Relaxed surfaces of LaPd2Cd3 (P6/mmm)

Miller indices refer to the conventional cell with roughly a = 5.6 Å, c = 4.5 Å. A slab's termination, or an adsorbate's site, needn't be the most stable one. Unless it was free, the lattice is the bulk crystal's, which may come from another functional.

A (10-10) slab (9 Cd, 3 La and 6 Pd atoms), relaxed in PBEsol with the first 6 atoms held:
18
Lattice="4.5485 0 0 0 5.6369 0 0 0 28.6578" pbc="T T F"
Cd 2.274 0 12.702
La 0 2.818 12.702
Pd 0 0 14.329
Cd 2.274 1.409 15.143
Cd 2.274 4.228 15.143
Pd 0 2.818 15.956
Cd 2.274 2.818 7.696
La 0 0 8.134
Pd 0 2.818 9.43
Cd 2.274 1.426 10.272
Cd 2.274 4.211 10.272
Pd 0 0 11.062
La 0 0 17.501
Cd 2.274 2.818 17.627
Pd 0 2.818 19.232
Pd 0 0 20.161
Cd 2.274 1.431 20.185
Cd 2.274 4.206 20.185

A (10-10) slab (18 Cd, 6 La and 12 Pd atoms), relaxed in PBEsol with the first 14 atoms held:
36
Lattice="7.2431 0 0 1.5306 7.0796 0 0 0 30.2851" pbc="T T F"
Pd 0 0 12.702
Pd 4.387 3.54 12.702
Cd 4.718 0.885 13.515
Cd 6.912 2.655 13.515
Cd 1.862 4.425 13.515
Cd 4.055 6.195 13.515
Pd 2.193 1.77 14.329
Pd 6.58 5.31 14.329
La 0 0 15.956
Cd 3.622 0 15.956
Cd 0.765 3.54 15.956
La 4.387 3.54 15.956
Pd 2.193 1.77 17.583
Pd 6.58 5.31 17.583
Pd 6.59 5.317 8.441
Cd 4.66 0.943 8.561
Cd 6.972 2.611 8.566
Cd 1.906 4.355 8.561
Cd 4.025 6.262 8.566
Pd 4.406 3.555 9.515
Pd 8.764 7.072 9.52
La 2.195 1.771 11.104
Cd 5.814 1.772 11.062
Cd 2.961 5.309 11.062
La 6.58 5.31 11.108
Cd 4.692 0.93 18.429
Cd 6.875 2.689 18.429
Cd 1.9 4.389 18.429
Cd 4.081 6.152 18.429
Pd 0.001 0.001 18.938
Pd 4.388 3.54 19.296
La 1.996 1.611 20.599
La 6.776 5.468 20.591
Cd 5.651 1.973 21.102
Cd 3.123 5.107 21.102
Pd 0 0 21.842

A (11-20) slab (15 Cd, 5 La and 10 Pd atoms), relaxed in PBEsol with the first 12 atoms held:
30
Lattice="4.5485 0 0 0 9.7634 0 0 0 28.323" pbc="T T F"
La 0 0 12.048
Pd 0 3.254 12.048
Cd 2.274 4.882 12.048
Pd 0 6.509 12.048
Cd 2.274 2.441 13.457
Cd 2.274 7.323 13.457
Cd 2.274 0 14.866
Pd 0 1.627 14.866
La 0 4.882 14.866
Pd 0 8.136 14.866
Cd 2.274 2.441 16.275
Cd 2.274 7.323 16.275
Cd 2.274 2.826 7.881
Cd 2.274 6.937 7.881
Cd 2.274 0 8.937
Pd 0 1.602 9.312
Pd 0 8.161 9.312
La 0 4.882 9.452
Cd 2.274 2.345 10.672
Cd 2.274 7.418 10.672
Cd 2.274 4.882 17.586
La 0 0 17.659
Pd 0 3.254 17.711
Pd 0 6.51 17.711
Cd 2.274 2.542 19.244
Cd 2.274 7.221 19.244
Pd 0 1.44 20.104
La 0 4.882 20.119
Pd 0 8.323 20.104
Cd 2.274 0 20.673

A (11-21) slab (30 Cd, 10 La and 20 Pd atoms), relaxed in PBEsol:
60
Lattice="7.2431 0 0 -1.3257 14.4255 0 0 0 27.6189" pbc="T T F"
Cd -0.669 13.817 7.97
Cd 1.333 2.02 8.898
Cd 4.861 5.889 8.949
Cd 0.448 9.024 8.9
Cd 4.025 12.923 8.873
La 5.011 2.14 9.215
La 4.159 9.297 9.218
Pd -0.959 11.442 9.204
Pd 1.651 14.3 9.217
Pd -0.198 4.372 9.273
Pd 2.21 7.045 9.285
Cd 2.502 4.382 10.007
Cd 1.719 11.592 10.033
Pd 2.954 1.885 11.351
Pd 4.998 4.141 11.362
La -0.011 6.622 11.374
Pd 2.226 9.098 11.387
Pd 4.283 11.322 11.362
La -0.683 13.836 11.359
Cd 3.02 13.763 11.45
Cd 0.422 2.98 11.469
Cd 3.637 6.544 11.492
Cd -0.302 10.177 11.464
Cd 5.405 1.693 12.648
Cd 4.713 8.899 12.662
Cd 3.197 0.389 13.783
Pd 0.661 1.575 13.791
La 2.856 4.002 13.809
Cd 6.478 4.002 13.809
Pd 5.051 6.429 13.828
Cd 2.516 7.616 13.836
Pd -0.023 8.802 13.82
La 2.193 11.215 13.809
Cd 5.815 11.215 13.809
Pd 4.41 13.627 13.799
Cd 0.308 6.311 14.971
Cd -0.326 13.531 14.957
Cd 2.075 1.461 16.127
La 5.723 1.383 16.244
Cd 5.291 5.024 16.15
Cd 1.367 8.667 16.169
Cd 4.689 12.253 16.155
Pd 2.161 13.332 16.232
Pd 0.714 3.863 16.257
Pd 2.758 6.119 16.268
La 5.07 8.594 16.26
Pd 0.104 11.108 16.257
Cd 3.211 3.623 17.612
Cd 2.668 10.837 17.586
Pd 3.502 0.96 18.334
Pd 5.911 3.633 18.346
La 0.701 5.865 18.404
Pd 2.736 8.13 18.402
Pd 5.346 10.987 18.415
La 0.228 13.133 18.401
Cd 0.851 2.116 18.67
Cd 4.379 5.984 18.721
Cd 0.361 9.507 18.746
Cd 3.939 13.406 18.718
Cd 5.056 8.613 19.649

A (21-30) slab (18 Cd, 6 La and 12 Pd atoms), relaxed in PBEsol with the first 13 atoms held:
36
Lattice="4.5485 0 0 0 14.9138 0 0 0 27.6332" pbc="T T F"
Pd 0 12.783 12.125
Cd 2.274 3.728 12.433
Cd 2.274 11.185 12.433
Pd 0 9.587 12.74
La 0 6.392 13.355
Cd 2.274 13.849 13.355
Pd 0 3.196 13.97
Cd 2.274 1.598 14.278
Cd 2.274 9.055 14.278
Pd 0 0 14.585
Cd 2.274 4.261 15.2
La 0 11.718 15.2
Pd 0 8.522 15.815
Cd 2.274 12.413 7.924
Cd 2.274 0.423 8.482
Pd 0 1.824 8.968
Pd 0 13.79 9.134
Cd 2.274 3.165 9.554
La 0 10.667 9.915
Cd 2.274 5.865 10.424
Cd 2.274 13.343 10.601
Pd 0 7.329 10.74
Pd 0 4.244 10.858
Cd 2.274 8.581 11.358
La 0 1.027 11.522
Cd 2.274 6.904 16.096
Cd 2.274 14.502 16.268
Pd 0 5.307 16.451
La 0 2.154 16.805
Cd 2.274 9.65 16.993
Pd 0 13.547 17.312
Cd 2.274 4.716 18.082
Pd 0 10.634 18.185
Cd 2.274 12.312 18.191
La 0 7.471 18.566
Cd 2.274 9.795 19.82

A (21-31) slab (36 Cd, 12 La and 24 Pd atoms), relaxed in PBEsol:
72
Lattice="10.7018 0 0 -4.7636 13.6806 0 0 0 25.8987" pbc="T T F"
Cd 6.23 10.914 7.953
Cd 4.11 7.28 8.53
Pd 4.338 13.087 8.492
Cd 6.57 0.356 8.568
Pd 6.679 6.536 8.578
Cd 1.241 0.028 8.656
Cd -1.201 6.831 8.698
La 5.219 3.628 8.938
La 2.894 10.528 8.941
Cd 1.805 2.687 9.38
Cd -0.58 9.516 9.356
Pd 3.795 0.836 9.469
Pd 1.362 7.628 9.46
Pd -2.457 11.459 9.911
Pd -0.017 4.702 10.039
Cd 8.024 4.94 10.197
Cd 2.615 5.296 10.229
Cd 0.203 12.142 10.249
La 6.759 8.619 10.417
La 9.17 1.739 10.455
Cd 5.679 12.104 10.537
Pd 5.252 5.727 10.98
Pd 2.899 12.616 11.045
Cd 5.824 0.978 11.271
Cd 3.411 7.822 11.25
Pd 3.914 3.076 11.441
Pd 1.507 9.923 11.455
La 2.374 0.127 12.086
Cd 1.293 3.495 12.107
La 0.007 6.961 12.053
Cd -1.127 10.378 12.09
Cd 6.58 3.546 12.155
Cd 4.174 10.386 12.172
Pd 9.257 4.135 12.604
Pd 6.846 10.996 12.718
Cd 7.345 6.141 12.798
Cd 4.841 12.956 13.101
Pd 5.34 8.102 13.181
Pd 7.693 1.282 13.295
Cd -0.332 1.871 13.744
Cd -2.689 8.711 13.726
Cd 4.955 1.922 13.792
La 3.875 5.29 13.812
Cd 2.612 8.719 13.809
La 1.477 12.137 13.845
Pd -0.023 9.175 14.444
Pd 2.334 2.341 14.458
Cd 0.424 4.439 14.628
Cd -1.926 11.276 14.649
Pd -1.414 6.482 14.854
Pd -3.768 13.371 14.918
La 7.78 3.678 15.444
Cd 6.507 6.993 15.361
La 5.427 10.478 15.482
Cd 1.282 6.956 15.649
Cd 3.633 0.121 15.67
Cd 8.926 0.477 15.701
Pd 6.265 0.715 15.86
Pd 3.942 7.639 15.988
Pd 2.453 4.581 16.429
Pd 0.122 11.469 16.438
Cd 4.443 2.73 16.518
Cd 2.065 9.582 16.543
La 1.029 1.789 16.96
La -1.41 8.57 16.958
Cd 5.007 5.389 17.243
Cd 2.686 12.267 17.2
Cd -0.321 5.061 17.33
Pd 5.508 12.561 17.321
Pd 7.849 6.01 17.406
Cd -2.625 11.818 17.369
Cd 5.956 8.183 17.945

A (20-21) slab (30 Cd, 10 La and 20 Pd atoms), relaxed in PBEsol:
60
Lattice="10.7018 0 0 -2.9691 10.8758 0 0 0 26.3937" pbc="T T F"
La 7.431 10.831 8.204
Cd 1.308 3.058 8.728
Cd 4.885 8.626 8.739
Cd -0.414 8.854 8.705
Cd 7.099 0.493 8.758
Cd 6.602 3.237 8.848
Pd 3.85 3.961 8.928
Cd 5.848 6.007 8.856
Pd 2.205 9.356 8.906
Pd 7.513 8.147 9.447
Pd 9.121 2.249 9.462
La 3.814 1.045 10.015
La 2.356 6.462 10.008
Pd 7.756 5.031 10.694
Pd 6.247 10.474 10.702
Cd -0.317 4.285 10.883
Cd -1.073 7.015 10.893
Cd 0.497 1.615 11.1
Cd -1.733 9.74 11.106
Cd 3.657 9.752 11.105
Cd 5.2 4.343 11.17
Pd 2.381 3.631 11.382
Pd 0.892 8.949 11.407
La 6.258 7.54 12.149
La 7.714 2.111 12.151
Pd 0.909 6.089 12.643
Pd 2.425 0.661 12.78
Cd 4.298 2.655 13.203
Cd 3.573 5.358 13.197
Cd 8.924 5.358 13.197
Cd 2.847 8.061 13.19
Cd 2.088 10.796 13.197
Cd 7.439 10.796 13.197
Pd 4.72 10.055 13.614
Pd 6.236 4.627 13.75
La 0.888 3.175 14.244
La -0.569 8.605 14.243
Pd 6.254 1.767 14.986
Pd 4.764 7.084 15.012
Cd 1.945 6.373 15.224
Cd 3.488 0.963 15.288
Cd 8.879 0.975 15.288
Cd 6.648 9.1 15.294
Cd 8.219 3.7 15.5
Cd 7.462 6.43 15.51
Pd 0.898 0.241 15.692
Pd -0.61 5.685 15.699
La 4.789 4.254 16.385
La 3.332 9.67 16.379
Pd -0.368 2.568 16.947
Pd -1.975 8.467 16.932
Pd 4.941 1.36 17.488
Cd 1.298 4.709 17.538
Pd 3.296 6.754 17.466
Cd 0.543 7.478 17.545
Cd 0.046 10.223 17.636
Cd 7.559 1.861 17.689
Cd 2.26 2.089 17.655
Cd 5.838 7.657 17.666
La 7.447 10.761 18.19

A (30-31) slab (42 Cd, 14 La and 28 Pd atoms), relaxed in PBEsol:
84
Lattice="11.2738 0 0 2.8184 14.4923 0 0 0 26.3649" pbc="T T F"
Cd 2.819 2.206 7.73
Cd 9.863 11.424 8.48
Cd 12.681 11.419 8.488
Cd 4.23 11.487 8.506
Cd 7.038 11.489 8.498
La 5.658 4.178 8.937
La 11.249 4.178 8.938
Pd 8.424 9.086 8.941
Pd 2.842 9.083 8.96
Cd 8.456 6.403 9.119
Pd 5.635 13.724 9.094
Cd 2.813 6.417 9.163
Pd 11.275 13.596 9.211
Cd 7.073 1.311 9.942
Cd 9.834 1.311 9.946
Cd 1.396 1.296 10.102
Cd 4.238 1.298 10.098
Pd 2.815 3.741 10.089
Pd 8.453 3.718 10.13
La 5.636 8.517 10.137
La 11.271 8.507 10.145
Pd 2.8 13.408 10.066
Pd 8.469 13.41 10.061
Cd 8.457 10.838 10.941
Cd 2.822 10.834 10.953
Pd 5.666 3.164 11.618
Pd 11.24 3.159 11.621
Cd 1.419 5.598 11.641
Cd 4.211 5.601 11.638
Cd 7.05 5.633 11.592
Cd 9.855 5.624 11.599
Pd 2.81 8.025 11.635
Pd 8.465 8.04 11.604
La 5.638 12.842 11.711
La 11.273 12.811 11.762
Cd 5.683 0.485 12.411
Cd 11.226 0.48 12.417
Pd 5.632 7.491 13.075
Pd 11.273 7.487 13.081
La 2.818 2.638 13.182
La 8.455 2.638 13.182
Cd 4.228 9.884 13.182
Cd 7.043 9.888 13.171
Cd 9.865 9.884 13.182
Cd 12.686 9.881 13.194
Pd 2.823 12.278 13.29
Pd 8.456 12.282 13.284
Cd 5.684 4.796 13.948
Cd 11.228 4.792 13.954
La 8.456 6.957 14.603
Pd 5.671 2.117 14.744
Pd 11.245 2.113 14.747
La 2.817 6.927 14.654
Pd 5.645 11.743 14.73
Cd 4.244 14.167 14.727
Cd 7.036 14.171 14.724
Pd 11.264 11.728 14.761
Cd 9.874 14.145 14.766
Cd 12.679 14.135 14.773
Cd 5.634 8.934 15.412
Cd 11.273 8.931 15.424
Pd 8.457 1.558 16.235
La 2.819 11.252 16.228
La 8.458 11.262 16.22
Pd 2.822 1.535 16.276
Cd 1.399 3.978 16.267
Cd 4.241 3.981 16.263
Pd 5.655 6.36 16.299
Pd 11.26 6.359 16.304
Cd 7.077 3.966 16.419
Cd 9.838 3.966 16.423
Pd 8.455 6.172 17.154
Cd 5.642 13.352 17.202
Cd 11.273 13.366 17.246
Pd 2.82 6.045 17.271
La 5.662 1.099 17.427
La 11.253 1.098 17.428
Pd 5.614 10.686 17.405
Pd 11.305 10.683 17.424
Cd 4.225 8.282 17.859
Cd 7.048 8.349 17.877
Cd 9.866 8.345 17.885
Cd 12.691 8.28 17.866
Cd 2.818 3.071 18.635
